Relaxed structures from a DFT study of these cases:
- bis(ethylcyclopentadienyl)ruthenium adsorbed on a full inhibitor layer of ethanethiol (bound by EtSH → C2H5S* + ½ H2; 6.1 per nm²) on bare Cu(111)
- the reaction [C2H5S]* + Ru(EtCp)2 → EtCp* + [C2H5S]Ru(EtCp) (Ru(EtCp)2 = bis(ethylcyclopentadienyl)ruthenium) at a full inhibitor layer of ethanethiol (bound by EtSH → C2H5S* + ½ H2; 6.1 per nm²) on bare Cu(111)
- bis(ethylcyclopentadienyl)ruthenium adsorbed on a full inhibitor layer of ethanethiol (bound by EtSH → C2H5S* + ½ H2; 6.1 per nm²), less one molecule per cell, on bare Cu(111)
- the reaction Ru(EtCp)2 → C14H17Ru* + H* (by C-H scission; Ru(EtCp)2 = bis(ethylcyclopentadienyl)ruthenium) at a full inhibitor layer of ethanethiol (bound by EtSH → C2H5S* + ½ H2; 6.1 per nm²), less one molecule per cell, on bare Cu(111)
- the reaction [C2H5S]* + Ru(EtCp)2 → EtCp* + [C2H5S]Ru(EtCp) (Ru(EtCp)2 = bis(ethylcyclopentadienyl)ruthenium) at a full inhibitor layer of ethanethiol (bound by EtSH → C2H5S* + ½ H2; 6.1 per nm²), less one molecule per cell, on bare Cu(111)

They can include metastable forms and reference structures, such as a clean host or a free molecule. Learned potentials proposed many of the starting structures, and made any amorphous part.

A slab (C30Cu108H58RuS8), relaxed in r2SCAN+rVV10 with the first 54 atoms held:
205
Lattice="13.0813 0 0 -6.5407 11.3288 0 0 0 30" pbc="T T F"
Cu 2.907 0 6
Cu 7.267 0 6
Cu 11.628 0 6
Cu 0.727 1.259 6
Cu 5.087 1.259 6
Cu 9.448 1.259 6
Cu -1.454 2.518 6
Cu 2.907 2.518 6
Cu 7.267 2.518 6
Cu 0.727 3.776 6
Cu 5.087 3.776 6
Cu 9.448 3.776 6
Cu -1.454 5.035 6
Cu 2.907 5.035 6
Cu 7.267 5.035 6
Cu -3.634 6.294 6
Cu 0.727 6.294 6
Cu 5.087 6.294 6
Cu -1.454 7.553 6
Cu 2.907 7.553 6
Cu 7.267 7.553 6
Cu -3.634 8.811 6
Cu 0.727 8.811 6
Cu 5.087 8.811 6
Cu -5.814 10.07 6
Cu -1.453 10.07 6
Cu 2.907 10.07 6
Cu 1.454 0 8.056
Cu 5.814 0 8.056
Cu 10.174 0 8.056
Cu -0.727 1.259 8.056
Cu 3.634 1.259 8.056
Cu 7.994 1.259 8.056
Cu 1.454 2.518 8.056
Cu 5.814 2.518 8.056
Cu 10.174 2.518 8.056
Cu -0.727 3.776 8.056
Cu 3.634 3.776 8.056
Cu 7.994 3.776 8.056
Cu -2.907 5.035 8.056
Cu 1.454 5.035 8.056
Cu 5.814 5.035 8.056
Cu -0.727 6.294 8.056
Cu 3.634 6.294 8.056
Cu 7.994 6.294 8.056
Cu -2.907 7.553 8.056
Cu 1.454 7.553 8.056
Cu 5.814 7.553 8.056
Cu -5.087 8.811 8.056
Cu -0.727 8.811 8.056
Cu 3.634 8.811 8.056
Cu -2.907 10.07 8.056
Cu 1.454 10.07 8.056
Cu 5.814 10.07 8.056
Cu 6.52 1.24 10.132
Cu 10.897 1.249 10.124
Cu 2.165 1.251 10.134
Cu -0.008 2.508 10.085
Cu 4.353 2.513 10.095
Cu 8.709 2.526 10.087
Cu 6.547 3.748 10.108
Cu 2.182 3.762 10.11
Cu 10.894 3.762 10.13
Cu -0.005 5.033 10.102
Cu 4.354 5.02 10.125
Cu 8.712 5.031 10.13
Cu -2.197 6.284 10.079
Cu 2.187 6.29 10.097
Cu 6.538 6.285 10.087
Cu 0.002 7.548 10.116
Cu 4.357 7.532 10.091
Cu 8.729 7.512 10.101
Cu -2.208 8.8 10.106
Cu 2.175 8.809 10.122
Cu 6.535 8.799 10.13
Cu -4.37 10.064 10.097
Cu -0.012 10.072 10.083
Cu 4.359 10.073 10.094
Cu -2.189 11.3 10.091
Cu 2.182 11.325 10.117
Cu 6.543 11.301 10.112
Cu 5.067 1.211 12.133
Cu 9.464 1.299 12.141
Cu 0.712 3.745 12.105
Cu 5.122 3.707 12.136
Cu -1.446 5.06 12.12
Cu 5.115 6.346 12.133
Cu 0.736 6.372 12.137
Cu -1.493 7.532 12.107
Cu 2.915 7.529 12.139
Cu 7.295 7.504 12.12
Cu -3.658 8.778 12.135
Cu 0.713 8.827 12.149
Cu 5.106 8.813 12.127
Cu -1.516 10.006 12.133
Cu -3.641 11.286 12.14
Cu 0.72 1.268 12.15
Cu 7.231 2.434 12.177
Cu -1.448 2.597 12.171
Cu 2.905 2.565 12.165
Cu 9.444 3.778 12.193
Cu 2.949 5.039 12.153
Cu 7.245 5.013 12.169
Cu -5.804 10.096 12.188
Cu 2.927 10.154 12.154
Cu 0.747 11.311 12.157
Cu 5.106 11.3 12.159
Cu -3.555 6.267 12.33
H 8.629 5.057 13.058
S 3.627 1.342 13.938
S 12.294 1.258 13.949
S 1.468 5.128 13.861
S 5.445 5.085 13.949
C -2.038 6.213 13.943
S 3.618 8.86 13.897
S -0.117 10.057 13.935
S 8.601 2.36 14.011
H -1.189 5.505 14.019
S -5.049 8.857 13.972
H -1.552 7.181 14.164
H 8.319 0.193 15.021
H 9.67 4.892 14.985
H 7.204 6.321 15.009
H 1.124 0.332 15.078
H 10.006 0.737 15.088
H 5.729 1.001 15.066
H -2.935 8.667 15.14
H 5.429 9.844 15.111
H -3.505 10.335 15.072
H 5.188 2.69 15.16
C -2.927 5.856 15.155
H 2.907 6.449 15.239
H 5.445 8.085 15.244
C 8.969 1.038 15.251
C 0.456 1.158 15.322
C 4.876 1.649 15.278
H 1.032 2.083 15.27
H 7.397 4.575 15.273
C 6.684 5.403 15.286
H -3.718 6.594 15.299
H -0.126 8.048 15.276
H 1.462 8.828 15.256
C 4.808 8.968 15.308
C -3.808 9.307 15.281
C 0.391 9.005 15.371
C 2.111 5.74 15.481
H 3.418 4.07 15.801
H 1.28 6.264 15.957
H -1.377 3.641 16.199
C 2.6 4.578 16.312
C -2.051 5.753 16.363
H 1.795 3.861 16.484
C 4.278 1.368 16.642
C 8.756 1.587 16.646
C 5.983 5.536 16.623
H 5.161 6.253 16.571
C 4.075 9.063 16.63
H 12.308 0.029 16.705
H 3.979 0.322 16.734
C -0.213 0.965 16.668
C -1.303 4.587 16.718
C -4.425 9.148 16.657
C 0.061 9.696 16.678
H 3.443 9.953 16.667
H 7.715 1.884 16.799
H 3.4 1.987 16.832
H 9.388 2.461 16.825
H 3.44 8.191 16.8
H -5.331 9.75 16.751
H -1.012 9.879 16.769
H 0.57 10.657 16.76
H -0.906 1.774 16.905
H 8.398 8.105 16.86
H 5.572 4.582 16.96
H -2.027 7.809 17.244
H 2.959 4.928 17.285
C -1.644 6.8 17.251
H 9.005 0.828 17.396
H 5.017 1.575 17.422
H 6.69 5.889 17.377
H -3.722 9.474 17.432
H 0.55 0.933 17.453
H 0.373 9.069 17.519
H 4.796 9.12 17.453
C -0.45 4.904 17.819
H 7.923 4.064 18.014
C -0.653 6.284 18.145
H 0.228 4.229 18.32
Ru -2.501 5.202 18.448
C 8.584 4.393 18.8
H -0.158 6.829 18.936
H 8.061 6.559 19.037
H 9.741 2.539 19.296
C 8.659 5.713 19.342
C 9.548 3.585 19.478
H -2.413 8.266 19.685
H -4.098 8.461 20.164
C 10.212 4.411 20.436
C 9.669 5.734 20.358
C -3.095 8.246 20.537
H -2.079 4.1 21.104
C -3.038 6.891 21.232
H -2.819 9.048 21.224
H -2.032 6.718 21.625
H -3.708 6.902 22.102

A slab (C16Cu108H40S8), relaxed in r2SCAN+rVV10 with the first 54 atoms held:
172
Lattice="13.0813 0 0 -6.5407 11.3288 0 0 0 25" pbc="T T F"
Cu 2.907 0 6
Cu 7.267 0 6
Cu 11.628 0 6
Cu 0.727 1.259 6
Cu 5.087 1.259 6
Cu 9.448 1.259 6
Cu -1.454 2.518 6
Cu 2.907 2.518 6
Cu 7.267 2.518 6
Cu 0.727 3.776 6
Cu 5.087 3.776 6
Cu 9.448 3.776 6
Cu -1.454 5.035 6
Cu 2.907 5.035 6
Cu 7.267 5.035 6
Cu -3.634 6.294 6
Cu 0.727 6.294 6
Cu 5.087 6.294 6
Cu -1.454 7.553 6
Cu 2.907 7.553 6
Cu 7.267 7.553 6
Cu -3.634 8.811 6
Cu 0.727 8.811 6
Cu 5.087 8.811 6
Cu -5.814 10.07 6
Cu -1.453 10.07 6
Cu 2.907 10.07 6
Cu 1.454 0 8.056
Cu 5.814 0 8.056
Cu 10.174 0 8.056
Cu -0.727 1.259 8.056
Cu 3.634 1.259 8.056
Cu 7.994 1.259 8.056
Cu 1.454 2.518 8.056
Cu 5.814 2.518 8.056
Cu 10.174 2.518 8.056
Cu -0.727 3.776 8.056
Cu 3.634 3.776 8.056
Cu 7.994 3.776 8.056
Cu -2.907 5.035 8.056
Cu 1.454 5.035 8.056
Cu 5.814 5.035 8.056
Cu -0.727 6.294 8.056
Cu 3.634 6.294 8.056
Cu 7.994 6.294 8.056
Cu -2.907 7.553 8.056
Cu 1.454 7.553 8.056
Cu 5.814 7.553 8.056
Cu -5.087 8.811 8.056
Cu -0.727 8.811 8.056
Cu 3.634 8.811 8.056
Cu -2.907 10.07 8.056
Cu 1.454 10.07 8.056
Cu 5.814 10.07 8.056
Cu 6.522 1.244 10.129
Cu 2.173 1.25 10.129
Cu 10.901 1.252 10.127
Cu -0.007 2.511 10.087
Cu 4.357 2.518 10.102
Cu 8.712 2.523 10.088
Cu 6.534 3.748 10.108
Cu 2.184 3.759 10.109
Cu 10.9 3.757 10.115
Cu 0.008 5.031 10.098
Cu 4.346 5.025 10.143
Cu 8.692 5.009 10.132
Cu -2.183 6.288 10.063
Cu 2.178 6.287 10.109
Cu 6.538 6.292 10.105
Cu 0.015 7.545 10.113
Cu 4.357 7.529 10.101
Cu 8.706 7.533 10.068
Cu -2.209 8.808 10.102
Cu 2.177 8.81 10.121
Cu 6.53 8.795 10.137
Cu -4.365 10.068 10.094
Cu -0.011 10.071 10.076
Cu 4.36 10.068 10.096
Cu -2.181 11.302 10.093
Cu 2.187 11.325 10.117
Cu 6.543 11.305 10.097
Cu 5.071 1.222 12.136
Cu 0.736 1.267 12.135
Cu 9.466 1.301 12.141
Cu 0.719 3.756 12.11
Cu -1.453 5.081 12.105
Cu -3.613 6.265 12.1
Cu -1.491 7.524 12.089
Cu 2.896 7.519 12.135
Cu -3.653 8.758 12.133
Cu 0.718 8.835 12.133
Cu 5.106 8.809 12.137
Cu -3.625 11.267 12.134
Cu 0.741 11.316 12.139
Cu 5.108 11.292 12.142
Cu 7.232 2.459 12.163
Cu -1.438 2.619 12.18
Cu 2.911 2.564 12.17
Cu 5.107 3.729 12.164
Cu 9.489 3.823 12.189
Cu 2.911 5.039 12.176
Cu 7.267 5.008 12.166
Cu 5.1 6.339 12.16
Cu 0.688 6.372 12.191
Cu 7.305 7.488 12.166
Cu -1.506 9.992 12.154
Cu -5.788 10.104 12.158
Cu 2.92 10.156 12.163
S 3.585 1.29 13.926
S 12.322 1.274 13.904
S 8.629 2.485 13.941
S 1.42 5.131 13.926
S 3.631 8.863 13.89
S 5.651 5.115 13.975
S 7.867 8.822 13.966
S -0.13 10.04 13.952
H -0.403 7.843 14.906
H -3.132 9.642 14.891
H 8.34 0.362 15.027
H 5.716 0.981 15.016
H 7.409 6.369 15.024
H -3.246 7.875 14.995
H 7.715 4.619 15.119
H 3.169 6.279 15.124
H 1.26 8.437 15.067
H 9.991 0.991 15.228
H 1.077 2.17 15.154
H 5.104 2.637 15.202
C 0.209 8.703 15.188
C -3.788 8.81 15.159
H 5.302 9.98 15.193
H 1.004 0.407 15.277
C 8.93 1.245 15.283
C 0.414 1.324 15.334
C 4.838 1.579 15.265
C 6.963 5.399 15.256
H 5.366 8.227 15.418
C 4.698 9.09 15.385
C 2.299 5.71 15.453
H 3.342 3.862 15.768
H 1.599 6.378 15.959
C 2.68 4.53 16.318
H 3.995 0.127 16.622
C 4.259 1.187 16.609
C -0.344 1.453 16.639
C 8.547 1.828 16.628
H 1.797 3.967 16.63
C 6.359 5.364 16.645
C -4.315 8.928 16.577
C -0.093 9.197 16.589
C 3.852 9.22 16.634
H 3.178 10.075 16.563
H 7.488 2.095 16.652
H -0.945 2.364 16.654
H -1.146 9.465 16.694
H -4.852 9.868 16.718
H 12.071 0.603 16.8
H 3.36 1.761 16.842
H 9.129 2.725 16.85
H 5.591 6.132 16.767
H 8.084 8.109 16.813
H 3.248 8.325 16.8
H 0.505 10.078 16.833
H 5.9 4.395 16.854
H 3.204 4.873 17.216
H 0.135 8.416 17.321
H -3.488 8.897 17.293
H 8.733 1.098 17.422
H 4.994 1.363 17.401
H 7.138 5.537 17.394
H 0.362 1.493 17.475
H 4.496 9.362 17.508

A slab (C21Cu108H44S7), relaxed in r2SCAN+rVV10 with the first 54 atoms held:
180
Lattice="13.0813 0 0 -6.5407 11.3288 0 0 0 30" pbc="T T F"
Cu 2.907 0 6
Cu 7.267 0 6
Cu 11.628 0 6
Cu 0.727 1.259 6
Cu 5.087 1.259 6
Cu 9.448 1.259 6
Cu -1.454 2.518 6
Cu 2.907 2.518 6
Cu 7.267 2.518 6
Cu 0.727 3.776 6
Cu 5.087 3.776 6
Cu 9.448 3.776 6
Cu -1.454 5.035 6
Cu 2.907 5.035 6
Cu 7.267 5.035 6
Cu -3.634 6.294 6
Cu 0.727 6.294 6
Cu 5.087 6.294 6
Cu -1.454 7.553 6
Cu 2.907 7.553 6
Cu 7.267 7.553 6
Cu -3.634 8.811 6
Cu 0.727 8.811 6
Cu 5.087 8.811 6
Cu -5.814 10.07 6
Cu -1.453 10.07 6
Cu 2.907 10.07 6
Cu 1.454 0 8.056
Cu 5.814 0 8.056
Cu 10.174 0 8.056
Cu -0.727 1.259 8.056
Cu 3.634 1.259 8.056
Cu 7.994 1.259 8.056
Cu 1.454 2.518 8.056
Cu 5.814 2.518 8.056
Cu 10.174 2.518 8.056
Cu -0.727 3.776 8.056
Cu 3.634 3.776 8.056
Cu 7.994 3.776 8.056
Cu -2.907 5.035 8.056
Cu 1.454 5.035 8.056
Cu 5.814 5.035 8.056
Cu -0.727 6.294 8.056
Cu 3.634 6.294 8.056
Cu 7.994 6.294 8.056
Cu -2.907 7.553 8.056
Cu 1.454 7.553 8.056
Cu 5.814 7.553 8.056
Cu -5.087 8.811 8.056
Cu -0.727 8.811 8.056
Cu 3.634 8.811 8.056
Cu -2.907 10.07 8.056
Cu 1.454 10.07 8.056
Cu 5.814 10.07 8.056
Cu 8.724 0 10.12
Cu 2.181 1.244 10.117
Cu 6.512 1.238 10.127
Cu 10.895 1.256 10.119
Cu -0.005 2.529 10.112
Cu 4.352 2.527 10.113
Cu 8.705 2.512 10.073
Cu 6.515 3.743 10.103
Cu 2.157 3.757 10.113
Cu -0.013 5.044 10.15
Cu 4.352 5.026 10.09
Cu 8.709 5.004 10.085
Cu -2.17 6.267 10.095
Cu 2.167 6.309 10.096
Cu 6.526 6.296 10.1
Cu 4.362 7.528 10.092
Cu 8.713 7.539 10.059
Cu 0.016 7.559 10.112
Cu -2.196 8.789 10.119
Cu 2.18 8.819 10.116
Cu 6.534 8.801 10.134
Cu -4.36 10.063 10.098
Cu -0.007 10.074 10.093
Cu 4.364 10.073 10.094
Cu -2.183 11.303 10.095
Cu 6.549 11.304 10.093
Cu 10.914 3.752 10.158
Cu 5.039 1.237 12.143
Cu 0.733 1.267 12.1
Cu 9.445 1.303 12.137
Cu 7.173 2.503 12.139
Cu 9.451 3.794 12.129
Cu 7.277 5.014 12.076
Cu 2.883 5.052 12.059
Cu 9.433 6.26 12.058
Cu -1.459 7.499 12.11
Cu 2.918 7.521 12.124
Cu 7.281 7.474 12.144
Cu -3.637 8.743 12.139
Cu 5.103 8.79 12.13
Cu 0.731 8.854 12.146
Cu -1.51 9.994 12.14
Cu -3.634 11.267 12.142
Cu 5.132 11.288 12.13
Cu 7.281 0.031 12.169
Cu -1.412 2.515 12.222
Cu 2.87 2.59 12.161
Cu 0.725 3.819 12.218
Cu 5.072 3.784 12.202
Cu -1.497 5.028 12.248
Cu 0.749 6.347 12.179
Cu 5.102 6.291 12.18
Cu -5.792 10.09 12.161
Cu 2.931 10.159 12.153
S 3.516 1.338 13.92
S 8.544 2.47 13.903
S -5.099 8.835 13.944
S 3.569 8.826 13.888
S -0.03 10.154 13.939
S 11.846 1.027 14.068
S 4.961 5.093 14.088
C 0.881 6.083 14.314
C -0.454 6.588 14.347
C 0.802 4.655 14.405
C -0.571 4.313 14.526
C -1.358 5.493 14.498
H -3.305 6.41 14.538
H 1.786 6.657 14.472
H -0.736 7.627 14.463
H 1.646 4.005 14.606
H -0.967 3.331 14.733
H 9.776 4.683 14.814
H 0.827 0.061 14.869
H 0.908 1.819 14.877
H 7.12 4.404 14.938
H 6.985 6.168 14.872
H 5.24 2.585 15.027
C -2.756 5.601 15.038
C 0.276 0.967 15.126
H 5.368 7.879 15.145
H -3.012 8.485 15.108
H 5.461 9.648 15.103
H -3.452 10.196 15.053
H 9.33 0.582 15.167
H 5.452 0.828 15.211
C 6.466 5.25 15.16
C 4.735 1.648 15.272
C 4.797 8.8 15.27
C -3.831 9.19 15.254
C 8.636 1.39 15.403
H 1.025 8.498 15.366
H 7.633 0.984 15.536
C 0.699 9.522 15.527
H 1.587 10.126 15.695
H 10.087 2.618 16.416
H -1.185 9.034 16.475
C -0.121 0.992 16.59
C 4.03 1.705 16.612
C 9.097 2.198 16.597
H 3.312 2.528 16.643
C 6.057 5.271 16.621
C -2.756 5.837 16.551
C 4.11 8.869 16.617
C -4.458 9.068 16.628
H 3.393 8.055 16.742
C -0.289 9.626 16.67
H 3.581 9.816 16.744
H 12.306 0.154 16.84
H 3.494 0.775 16.816
H -0.646 1.915 16.842
H 8.41 3.022 16.808
H 5.39 6.108 16.836
H -2.267 6.78 16.808
H 8.207 8.071 16.784
H -5.262 9.795 16.757
H -0.6 10.657 16.846
H 5.539 4.351 16.899
H 9.304 5.865 16.938
H -2.22 5.036 17.065
H 0.772 0.932 17.219
H 6.942 5.369 17.258
H 4.758 1.86 17.414
H 4.857 8.791 17.413
H -3.706 9.246 17.403
H 9.153 1.562 17.486
H 0.171 9.248 17.588

A molecule (C9H14RuS), relaxed in r2SCAN+rVV10:
25
C9H14RuS
C 0.653 1.782 -2.462
C -0.759 1.24 -2.33
S -0.786 -0.586 -2.235
H 0.64 2.874 -2.507
H 1.261 1.474 -1.611
H 1.132 1.405 -3.366
H -1.246 1.615 -1.428
H -1.372 1.522 -3.188
Ru 0.052 -1.646 -0.518
C 1.611 -0.835 0.594
C 0.337 -0.521 1.204
C -0.201 0.846 1.466
C -1.722 0.916 1.496
C -0.26 -1.785 1.578
C 0.642 -2.837 1.237
C 1.783 -2.262 0.613
H 2.323 -0.117 0.215
H 0.203 1.202 2.423
H 0.193 1.523 0.701
H -2.141 0.512 0.572
H -2.061 1.946 1.613
H -2.13 0.34 2.328
H -1.227 -1.914 2.041
H 0.452 -3.892 1.357
H 2.623 -2.804 0.207
